Relaxed structures: Fm-3m TiN(100) on F-43m BN(110)

6 cells of TiN(100) on 6 of BN(110), with [011] along [1-1-1]; the film is strained by +4.5% and −1.5% in the plane and −0.4% along its normal. The learned potential PET-MAD placed the film on the substrate, for up to three pairs of terminations. DFT then relaxed up to 6 Å on each side of the interface, with the rest of the substrate held and the rest of the film rigid, and the same atoms of each slab alone.

The interface (66 B, 102 N and 36 Ti atoms), relaxed in r2SCAN+rVV10:
204
Lattice="5.1061 3.6106 0 -5.1061 7.2211 0 0 0 40.32" pbc="T T F"
N -1.277 2.765 7.187
N 1.276 2.765 7.187
N 3.829 2.765 7.187
N -3.83 6.375 7.187
N -1.277 6.375 7.187
N 1.276 6.375 7.187
B 0 3.421 7.407
B 2.553 3.421 7.407
B -2.554 7.031 7.407
B -0.001 7.031 7.407
B 2.553 7.031 7.407
B -0.001 10.642 7.407
N 0 0.923 8.428
B 1.276 1.801 8.41
N -2.553 4.534 8.428
N 0 4.534 8.428
N 2.553 4.534 8.428
B -1.277 5.412 8.41
B 1.276 5.412 8.41
B 3.829 5.412 8.41
N -2.553 8.144 8.428
N 0 8.144 8.428
B -1.277 9.022 8.41
B 1.276 9.022 8.41
N -1.277 2.706 9.735
N 1.276 2.706 9.735
N -3.83 6.317 9.735
N -1.277 6.317 9.735
N 1.276 6.317 9.735
N -1.277 9.928 9.735
B 0 3.607 9.751
B 2.553 3.607 9.751
B -2.553 7.217 9.751
B 0 7.217 9.751
B 2.553 7.217 9.751
B 0 10.828 9.751
N 0 0.903 11.003
B -1.277 1.805 11.003
B 1.276 1.805 11.003
N -2.553 4.513 11.003
N 0 4.513 11.003
N 2.553 4.513 11.003
B -3.83 5.416 11.003
B -1.277 5.416 11.003
B 1.276 5.416 11.003
N -2.553 8.124 11.003
N 0 8.124 11.003
B -1.276 9.026 11.003
B 0 0 12.28
N -1.276 2.708 12.28
N 1.276 2.708 12.28
N 3.83 2.708 12.28
B -2.553 3.611 12.28
B 0 3.611 12.28
B 2.553 3.611 12.28
N -3.83 6.318 12.28
N -1.277 6.318 12.28
N 1.277 6.318 12.28
B -2.553 7.221 12.28
B 0 7.221 12.28
N 0 0.903 13.557
B -1.277 1.805 13.557
B 1.276 1.805 13.557
N -2.553 4.513 13.557
N 0 4.513 13.557
N 2.553 4.513 13.557
B -3.83 5.416 13.557
B -1.277 5.416 13.557
B 1.276 5.416 13.557
N -2.553 8.124 13.557
N 0 8.124 13.557
B -1.276 9.026 13.557
B 0 0 14.833
N -1.276 2.708 14.833
N 1.276 2.708 14.833
N 3.83 2.708 14.833
B -2.553 3.611 14.833
B 0 3.611 14.833
B 2.553 3.611 14.833
N -3.83 6.318 14.833
N -1.277 6.318 14.833
N 1.277 6.318 14.833
B -2.553 7.221 14.833
B 0 7.221 14.833
N 0 0.903 16.11
B -1.277 1.805 16.11
B 1.276 1.805 16.11
N -2.553 4.513 16.11
N 0 4.513 16.11
N 2.553 4.513 16.11
B -3.83 5.416 16.11
B -1.277 5.416 16.11
B 1.276 5.416 16.11
N -2.553 8.124 16.11
N 0 8.124 16.11
B -1.276 9.026 16.11
N -1.276 2.704 17.388
N 1.278 2.703 17.378
B 0.002 3.601 17.368
B 2.554 3.606 17.373
N -3.824 6.314 17.393
N -1.277 6.31 17.373
N 1.277 6.315 17.387
B -2.549 7.213 17.368
B 0 7.214 17.37
B 2.552 7.214 17.38
N -1.274 9.929 17.377
B 0.004 10.825 17.376
N 0 0.91 18.689
B -1.27 1.796 18.712
B 1.279 1.795 18.705
N -2.551 4.52 18.694
N 0.002 4.524 18.68
N 2.559 4.532 18.692
B -1.272 5.402 18.695
B 1.274 5.408 18.715
N -2.55 8.138 18.674
N 0.002 8.143 18.684
B -1.275 9.02 18.689
B 1.28 9.014 18.723
B 0.011 3.441 19.722
B 2.562 3.427 19.729
B -2.542 7.048 19.713
B -0.008 7.046 19.717
B 2.557 7.044 19.766
B -0.009 10.657 19.75
N 3.83 2.719 19.938
N 1.28 2.772 19.901
N -1.277 6.359 19.886
N -1.252 2.753 19.957
N -3.823 6.401 19.965
N 1.262 6.375 19.953
N 1.686 1.863 22.539
Ti -0.495 2.179 22.549
N 4.223 3.701 22.507
N -0.024 4.288 22.457
Ti 0.447 6.378 22.544
Ti -3.856 6.966 22.536
N 0.837 8.484 22.493
Ti -1.298 8.828 22.549
Ti 2.081 3.958 22.621
Ti -2.133 4.624 22.614
N 2.531 6.08 22.566
N -1.732 6.701 22.551
Ti 1.667 1.848 24.603
N -0.452 2.176 24.561
Ti 4.244 3.691 24.593
N 2.105 3.977 24.583
Ti -0.026 4.284 24.611
N -2.151 4.591 24.577
Ti 2.528 6.094 24.616
N 0.403 6.394 24.563
Ti -1.719 6.717 24.599
N -3.854 6.987 24.566
Ti 0.824 8.493 24.596
N -1.298 8.802 24.559
N 1.679 1.878 26.71
Ti -0.442 2.181 26.674
N 4.231 3.684 26.707
Ti 2.101 3.982 26.674
N -0.024 4.285 26.71
Ti -2.15 4.59 26.67
N 2.531 6.09 26.715
Ti 0.398 6.386 26.675
N -1.724 6.693 26.71
Ti -3.854 6.992 26.679
N 0.826 8.497 26.707
Ti -1.299 8.799 26.674
Ti 1.677 1.878 28.799
N -0.447 2.179 28.774
Ti 4.23 3.683 28.799
N 2.106 3.984 28.774
Ti -0.025 4.285 28.799
N -2.149 4.586 28.774
Ti 2.528 6.09 28.799
N 0.404 6.392 28.774
Ti -1.727 6.692 28.799
N -3.851 6.993 28.774
Ti 0.826 8.498 28.799
N -1.298 8.799 28.774
N 1.679 1.877 30.891
Ti -0.45 2.177 30.872
N 4.233 3.682 30.891
Ti 2.104 3.982 30.872
N -0.022 4.284 30.891
Ti -2.151 4.584 30.872
N 2.53 6.089 30.891
Ti 0.402 6.39 30.872
N -1.725 6.691 30.891
Ti -3.854 6.991 30.872
N 0.829 8.496 30.891
Ti -1.301 8.797 30.872
Ti 1.68 1.875 32.856
Ti 4.233 3.681 32.856
Ti -0.022 4.282 32.856
Ti 2.531 6.088 32.856
Ti -1.724 6.689 32.856
Ti 0.829 8.495 32.856
N -0.446 2.18 33.02
N 2.107 3.985 33.02
N -2.148 4.587 33.02
N 0.405 6.392 33.02
N -3.85 6.994 33.02
N -1.297 8.799 33.02

The strained slab of Fm-3m TiN(100) alone (36 N and 36 Ti atoms), relaxed in r2SCAN+rVV10:
72
Lattice="5.1061 3.6106 0 -5.1061 7.2211 0 0 0 24" pbc="T T F"
N 1.676 1.873 6.72
N 4.229 3.679 6.72
N -0.026 4.281 6.72
N 2.527 6.086 6.72
N -1.728 6.688 6.72
N 0.825 8.493 6.72
Ti -0.452 2.174 6.877
Ti 2.101 3.979 6.877
Ti -2.154 4.581 6.877
Ti 0.399 6.386 6.877
Ti -3.856 6.988 6.877
Ti -1.303 8.794 6.877
N -0.452 2.175 8.841
N 2.101 3.98 8.841
N -2.154 4.582 8.841
N 0.399 6.387 8.841
N -3.856 6.989 8.841
N -1.303 8.794 8.841
Ti 1.676 1.874 8.879
Ti 4.229 3.679 8.879
Ti -0.026 4.281 8.879
Ti 2.526 6.086 8.879
Ti -1.728 6.688 8.879
Ti 0.824 8.493 8.879
Ti -0.452 2.175 10.93
Ti 2.101 3.98 10.93
Ti -2.154 4.582 10.93
Ti 0.4 6.387 10.93
Ti -3.856 6.989 10.929
Ti -1.303 8.794 10.93
N 1.676 1.874 10.976
N 4.229 3.679 10.976
N -0.027 4.281 10.976
N 2.527 6.086 10.976
N -1.728 6.688 10.976
N 0.825 8.494 10.976
N -0.45 2.176 13.038
N 2.103 3.981 13.038
N -2.152 4.583 13.038
N 0.401 6.388 13.038
N -3.854 6.99 13.038
N -1.301 8.795 13.038
Ti 1.675 1.874 13.063
Ti 4.228 3.68 13.063
Ti -0.027 4.282 13.063
Ti 2.526 6.087 13.063
Ti -1.729 6.689 13.063
Ti 0.824 8.494 13.063
Ti -0.452 2.173 15.136
Ti 2.101 3.979 15.136
Ti -2.154 4.581 15.136
Ti 0.399 6.386 15.136
Ti -3.856 6.988 15.136
Ti -1.303 8.793 15.136
N 1.677 1.873 15.155
N 4.23 3.678 15.155
N -0.025 4.28 15.155
N 2.528 6.085 15.155
N -1.727 6.687 15.155
N 0.826 8.492 15.155
Ti 1.677 1.872 17.121
Ti 4.23 3.677 17.121
Ti -0.025 4.279 17.121
Ti 2.528 6.084 17.121
Ti -1.727 6.686 17.121
Ti 0.826 8.491 17.121
N -0.449 2.176 17.285
N 2.105 3.981 17.285
N -2.151 4.583 17.285
N 0.402 6.388 17.285
N -3.853 6.99 17.285
N -1.3 8.795 17.285
